Relaxed crystal structures

NaCu4Te4 (P-6m2), relaxed in r2SCAN:
{"group": "P-6m2", "cell": {"a": 4.3, "c": 13.844}, "sites": [["Na", "1a", 0, 0, 0], ["Te", "2h", "1/3", "2/3", 0.1555], ["Cu", "2i", "2/3", "1/3", 0.1817], ["Cu", "2h", "1/3", "2/3", 0.346], ["Te", "2i", "2/3", "1/3", 0.3967]]}

NaCuMnTe2 (P3m1), relaxed in r2SCAN:
{"group": "P3m1", "cell": {"a": 4.366, "c": 7.711}, "sites": [["Na", "1a", 0, 0, 0], ["Te", "1b", "1/3", "2/3", 0.2763], ["Mn", "1c", "2/3", "1/3", 0.4129], ["Cu", "1b", "1/3", "2/3", 0.6326], ["Te", "1c", "2/3", "1/3", 0.7546]]}

NaCuMnTe2 (P-6m2), relaxed in r2SCAN:
{"group": "P-6m2", "cell": {"a": 4.343, "c": 15.851}, "sites": [["Na", "1a", 0, 0, 0], ["Na", "1b", 0, 0, 0.5], ["Te", "2h", "1/3", "2/3", 0.1342], ["Mn", "2i", "2/3", "1/3", 0.2031], ["Cu", "2h", "1/3", "2/3", 0.3098], ["Te", "2i", "2/3", "1/3", 0.3684]]}

NaCuMnTe2 (P63/mmc), relaxed in r2SCAN:
{"group": "P6_3/mmc", "cell": {"a": 4.35, "c": 31.294}, "sites": [["Na", "2a", 0, 0, 0], ["Na", "2b", 0, 0, 0.25], ["Te", "4f", "2/3", "1/3", 0.0636], ["Cu", "4f", "1/3", "2/3", 0.0934], ["Mn", "4f", "2/3", "1/3", 0.1473], ["Te", "4f", "1/3", "2/3", 0.1821]]}

NaCuMnTe2 (R3m), relaxed in r2SCAN:
{"group": "R3m", "cell": {"a": 4.338, "c": 47.306}, "sites": [["Na", "3a", 0, 0, 0], ["Na", "3a", 0, 0, 0.1655], ["Te", "3a", 0, 0, 0.7091], ["Te", "3a", 0, 0, 0.2914], ["Te", "3a", 0, 0, 0.4544], ["Te", "3a", 0, 0, 0.5457], ["Cu", "3a", 0, 0, 0.3955], ["Cu", "3a", 0, 0, 0.6046], ["Mn", "3a", 0, 0, 0.7645], ["Mn", "3a", 0, 0, 0.2361]]}

NaCuMgTe2 (R3m), relaxed in r2SCAN:
{"group": "R3m", "cell": {"a": 4.417, "c": 49.236}, "sites": [["Na", "3a", 0, 0, 0], ["Na", "3a", 0, 0, 0.1653], ["Te", "3a", 0, 0, 0.7084], ["Te", "3a", 0, 0, 0.2921], ["Te", "3a", 0, 0, 0.455], ["Te", "3a", 0, 0, 0.5449], ["Cu", "3a", 0, 0, 0.3774], ["Cu", "3a", 0, 0, 0.6224], ["Mg", "3a", 0, 0, 0.765], ["Mg", "3a", 0, 0, 0.2354]]}
